Relaxed surfaces of NiMgSiO4 (Imma)

Miller indices refer to the conventional cell with roughly a = 5.7 Å, b = 5.7 Å, c = 8.1 Å. A slab's termination, or an adsorbate's site, needn't be the most stable one. Unless it was free, the lattice is the bulk crystal's, which may come from another functional.

A (001) slab (8 Mg, 8 Ni, 32 O and 8 Si atoms), relaxed in r2SCAN+U:
56
Lattice="5.6642 0 0 0 5.7322 0 0 0 30.423" pbc="T T F"
O 1.404 1.637 7.134
O 1.404 4.095 7.134
Ni 2.004 0 7.276
Si 1.441 2.866 8.14
O 0.044 2.866 9.093
O 2.869 2.866 9.063
O 2.774 0 9.177
Mg 4.307 1.39 9.221
Mg 4.307 4.343 9.221
O 0.063 0 9.276
Si 1.418 0 10.168
O 1.461 1.362 11.126
O 1.461 4.37 11.126
Ni 0.032 2.866 11.175
Ni 2.871 2.866 11.167
O 4.272 1.35 11.258
O 4.272 4.382 11.258
Si 4.278 0 12.225
O 2.919 0 13.163
O 5.645 0 13.154
Mg 1.453 1.437 13.199
O 2.924 2.866 13.239
O 5.642 2.866 13.238
Mg 1.453 4.295 13.199
Si 4.283 2.866 14.183
Ni 0.035 0 15.209
Ni 2.867 0 15.214
O 4.284 1.516 15.152
O 4.284 4.216 15.152
O 1.451 1.516 15.271
O 1.451 4.216 15.271
Si 1.45 2.866 16.24
Mg 4.285 1.437 17.224
O 0.092 2.866 17.184
O 2.81 2.866 17.185
Mg 4.285 4.295 17.224
O 0.087 0 17.26
O 2.813 0 17.269
Si 1.446 0 18.199
O 1.44 1.35 19.165
Ni 2.864 2.866 19.248
O 1.44 4.382 19.165
O 4.293 1.362 19.297
Ni 0.039 2.866 19.256
O 4.293 4.37 19.297
Si 4.25 0 20.255
O 2.895 0 21.147
O 5.606 0 21.246
Mg 1.475 1.39 21.202
Mg 1.475 4.343 21.202
O 2.876 2.866 21.33
O 0.036 2.866 21.36
Si 4.273 2.866 22.283
Ni 4.836 0 23.147
O 4.236 1.637 23.289
O 4.236 4.095 23.289

A (001) slab (8 Mg, 8 Ni, 32 O and 8 Si atoms, net moment 2 μB), relaxed in r2SCAN+U with the first 21 atoms held:
56
Lattice="5.6642 0 0 0 5.7322 0 0 0 29.4541" pbc="T T F"
Si 4.248 0 12.268
O 2.889 0 13.212
O 5.607 0 13.212
Mg 1.416 1.433 13.255
O 2.889 2.866 13.299
O 5.607 2.866 13.299
Mg 1.416 4.299 13.255
Si 4.248 2.866 14.243
O 4.248 1.516 15.212
O 4.248 4.216 15.212
Ni 0 0 15.268
Ni 2.832 0 15.268
O 1.416 1.516 15.325
O 1.416 4.216 15.325
Si 1.416 2.866 16.294
O 0.057 2.866 17.237
O 2.775 2.866 17.237
O 0.057 0 17.325
O 2.775 0 17.325
Mg 4.248 1.433 17.281
Mg 4.248 4.299 17.281
O 4.248 1.135 7.206
O 4.248 4.598 7.206
Ni 0.045 0 7.297
Ni 2.787 0 7.297
O 1.416 1.443 7.286
O 1.416 4.29 7.286
Si 1.416 2.866 8.176
O 0.045 2.866 9.121
O 2.787 2.866 9.121
Mg 4.248 1.425 9.224
Mg 4.248 4.307 9.224
O 0.066 0 9.329
O 2.766 0 9.329
Si 1.416 0 10.26
O 1.416 1.365 11.205
Ni 2.835 2.866 11.23
Ni 5.661 2.866 11.23
O 1.416 4.367 11.205
O 4.248 1.354 11.3
O 4.248 4.378 11.3
Si 1.416 0 18.257
O 1.416 1.353 19.218
O 1.416 4.379 19.218
Ni 0.001 2.866 19.297
Ni 2.831 2.866 19.297
O 4.248 1.361 19.369
O 4.248 4.371 19.369
Si 4.248 0 20.359
Mg 1.416 1.355 21.239
Mg 1.416 4.377 21.239
O 2.893 0 21.281
O 5.603 0 21.281
O 2.844 2.866 21.398
O 5.653 2.866 21.398
Si 4.248 2.866 22.326

A (110) slab (12 Mg, 12 Ni, 48 O and 12 Si atoms), relaxed in r2SCAN+U with the first 40 atoms held:
84
Lattice="8.0515 0 0 0 8.0586 0 0 0 26.3893" pbc="T T F"
Ni 0 1.895 11.229
O 2.057 1.855 11.189
Mg 2.013 3.909 11.229
O 7.995 3.968 11.171
Ni 4.026 5.924 11.229
O 6.082 5.884 11.189
Mg 6.039 7.938 11.229
O 3.969 7.997 11.171
O 5.995 1.934 11.27
O 4.083 3.85 11.288
O 1.969 5.964 11.27
O 0.057 7.88 11.288
Si 5.052 2.89 12.237
Si 1.026 6.919 12.237
Mg 2.013 1.87 13.244
O 4.083 1.929 13.186
O 5.995 3.845 13.204
Ni 0 3.885 13.244
Mg 6.039 5.9 13.244
O 0.057 5.959 13.186
O 1.969 7.875 13.204
Ni 4.026 7.914 13.244
O 7.995 1.812 13.302
O 2.057 3.925 13.284
O 3.969 5.841 13.302
O 6.082 7.954 13.284
Si 7.026 0.851 14.251
Si 3 4.88 14.251
O 6.082 1.807 15.218
O 3.969 3.92 15.2
O 2.057 5.836 15.218
O 7.995 7.949 15.2
Ni 4.026 1.846 15.258
O 1.969 1.886 15.299
O 0.057 3.802 15.317
Mg 6.039 3.861 15.258
Ni 0 5.876 15.258
O 5.995 5.916 15.299
O 4.083 7.832 15.317
Mg 2.013 7.89 15.258
O 5.623 2.336 7.146
O 1.597 6.365 7.146
Mg 2.222 0.014 7.234
O 1.955 1.933 7.18
O 0.108 3.878 7.243
Mg 6.248 4.044 7.234
O 5.98 5.963 7.18
O 4.134 7.907 7.243
Ni 3.917 1.826 7.287
Ni 7.943 5.855 7.287
Si 1.05 2.908 8.131
Si 5.076 6.937 8.131
O 0.067 1.908 9.082
Mg 6.052 1.904 9.054
O 2.044 3.866 9.096
Mg 2.026 5.933 9.054
O 4.093 5.937 9.082
O 6.069 7.895 9.096
O 3.966 1.847 9.317
Ni 4.088 3.871 9.292
O 6.096 3.98 9.29
O 7.991 5.876 9.318
Ni 0.063 7.9 9.292
O 2.071 8.009 9.29
Si 2.998 0.894 10.248
Si 7.024 4.924 10.248
Si 1.02 2.842 16.286
Si 5.046 6.871 16.286
O 0.063 1.886 17.22
O 1.968 3.792 17.23
Ni 3.962 3.908 17.23
O 4.089 5.915 17.22
O 5.994 7.821 17.23
Ni 7.987 7.938 17.23
O 3.997 1.809 17.341
Mg 6.098 1.762 17.287
O 6.047 3.858 17.327
Mg 2.072 5.791 17.287
O 8.023 5.839 17.341
O 2.021 7.887 17.327
Si 2.925 0.894 18.202
Si 6.95 4.924 18.202
O 2.829 0.987 19.707
O 6.855 5.017 19.707

A (112) slab (16 Mg, 16 Ni, 64 O and 16 Si atoms), relaxed in r2SCAN+U with the first 44 atoms held:
112
Lattice="8.0586 0 0 -0.0961 11.3912 0 0 0 25.6894" pbc="T T F"
O 6.081 0.072 11.49
Si 5.121 1.428 11.505
Mg 0.072 2.839 11.491
O 6.076 2.779 11.489
O 2.127 2.898 11.494
Si 3.082 4.249 11.478
O 2.122 5.605 11.492
Ni 0.048 5.686 11.491
O 6.033 5.768 11.49
Si 5.073 7.124 11.505
Mg 0.024 8.534 11.491
O 6.028 8.475 11.489
O 2.079 8.594 11.494
Si 3.034 9.944 11.478
O 2.074 11.301 11.492
Ni 0 11.382 11.491
O 4.043 4.262 12.834
O 3.994 9.958 12.834
Mg 2.111 1.413 12.915
O 4.165 1.411 12.856
Ni 6.116 4.261 12.915
Mg 2.063 7.109 12.915
O 4.117 7.107 12.856
Ni 6.068 9.957 12.915
O 0.056 1.416 12.975
O 0.131 4.26 12.996
O 0.008 7.111 12.975
O 0.083 9.956 12.996
O 6.204 0.048 14.341
Si 7.159 1.399 14.325
Ni 4.125 2.836 14.339
O 6.199 2.755 14.34
O 2.052 2.918 14.338
O 2.047 5.625 14.337
Mg 4.101 5.684 14.339
O 6.156 5.744 14.341
Si 7.111 7.094 14.325
Ni 4.077 8.532 14.339
O 6.151 8.451 14.34
O 2.004 8.613 14.338
O 1.999 11.32 14.337
Mg 4.053 11.38 14.339
Si 1.091 4.274 14.353
Si 1.043 9.969 14.353
Ni 7.027 3.312 7.047
Ni 6.98 9.005 7.045
O 3.746 1.504 7.246
O 3.699 7.2 7.246
Mg 1.809 1.427 7.329
O 7.886 1.577 7.266
O 0.355 4.455 7.257
Mg 1.761 7.122 7.329
O 7.838 7.272 7.266
O 0.306 10.15 7.258
Mg 4.125 0.134 8.624
O 6.085 2.703 8.613
Ni 4.018 2.77 8.65
O 6.05 5.686 8.606
Mg 4.078 5.83 8.625
O 6.038 8.398 8.613
Ni 3.971 8.466 8.65
O 6.001 11.382 8.607
Si 7.037 1.298 8.651
O 1.99 2.941 8.68
Si 1.089 4.316 8.693
O 2.048 5.644 8.694
Si 6.989 6.993 8.651
O 1.942 8.637 8.68
Si 1.041 10.011 8.693
O 1.999 11.34 8.693
O -0.011 1.379 9.971
O 0.07 4.257 9.999
Mg 6.062 4.255 10.009
O -0.06 7.075 9.97
O 0.022 9.953 10
Mg 6.014 9.951 10.009
Ni 2.094 1.418 10.093
O 4.019 4.277 10.101
Ni 2.045 7.114 10.093
O 3.971 9.973 10.101
O 4.15 1.439 10.182
O 4.102 7.135 10.182
O 0.095 1.475 15.655
O 0.111 4.154 15.681
O 0.047 7.171 15.655
O 0.063 9.85 15.681
O 4.24 1.382 15.86
Ni 2.209 1.58 15.851
O 4.019 4.299 15.859
O 4.192 7.077 15.86
Ni 2.161 7.276 15.851
O 3.971 9.995 15.858
Mg 5.995 3.912 16.005
Mg 5.947 9.608 16.005
Ni 0.053 5.665 16.9
Ni 0.005 11.362 16.9
O 1.927 0.153 17.12
Mg 0.22 2.804 17.148
O 6.302 5.478 17.12
O 1.879 5.849 17.12
Mg 0.173 8.499 17.148
O 6.255 11.173 17.12
Si 5.217 0.963 17.182
Si 3.05 4.69 17.184
Si 5.168 6.659 17.182
Si 3.003 10.386 17.184
O 6.132 2.334 17.425
O 6.083 8.03 17.425
O 2.178 3.314 17.472
O 2.131 9.009 17.472
O 4.097 5.687 18.059
O 4.049 11.383 18.059

A (010) slab (8 Mg, 8 Ni, 32 O and 8 Si atoms), relaxed in r2SCAN+U:
56
Lattice="5.7322 0 0 0 8.0515 0 0 0 25.762" pbc="T T F"
O 5.005 2.781 7.217
Ni 3.351 3.583 7.153
O 1.911 2.299 7.647
O 3.16 5.213 7.976
Si 0.395 2.914 8.337
O 3.974 0.368 8.516
O 1.376 0.09 8.646
Si 2.592 1.174 8.715
O 0.843 4.401 8.68
Mg 1.427 6.21 8.686
Mg 4.111 6.528 8.875
O 0.02 2.226 9.814
Ni 2.59 4.364 9.916
Ni 5.614 0.266 9.968
O 2.757 2.254 9.988
O 5.599 6.303 10.09
O 2.7 6.381 10.247
O 4.235 4.354 11.318
Mg 1.332 2.285 11.442
Mg 4.208 2.308 11.35
O 1.214 4.344 11.443
Si 5.593 5.316 11.417
O 1.374 0.248 11.506
O 4.09 0.24 11.453
Si 2.725 7.347 11.554
O 5.598 2.357 12.825
Ni 2.731 4.307 12.834
O 5.606 6.255 12.783
Ni 5.597 0.281 12.881
O 2.739 2.229 12.933
O 2.732 6.382 12.891
Si 5.591 3.321 14.161
O 4.241 4.274 14.21
O 4.08 0.318 14.273
Si 2.727 1.291 14.298
O 1.224 4.266 14.263
Mg 4.198 6.31 14.274
O 1.369 0.328 14.398
Mg 1.342 6.333 14.366
O 5.566 2.355 15.469
O 2.733 2.278 15.626
Ni 2.748 4.292 15.747
O 5.623 6.28 15.728
Ni 5.456 0.338 15.799
O 2.886 6.251 15.901
Mg 1.245 2.502 16.841
O 3.709 0.375 17.035
Mg 4.293 2.184 17.03
Si 5.458 5.2 17
O 4.242 4.116 17.069
O 1.108 4.394 17.199
Si 3.261 6.939 17.379
O 0.294 1.187 17.739
O 4.777 6.325 18.068
O 2.139 6.807 18.498
Ni 0.485 7.609 18.563
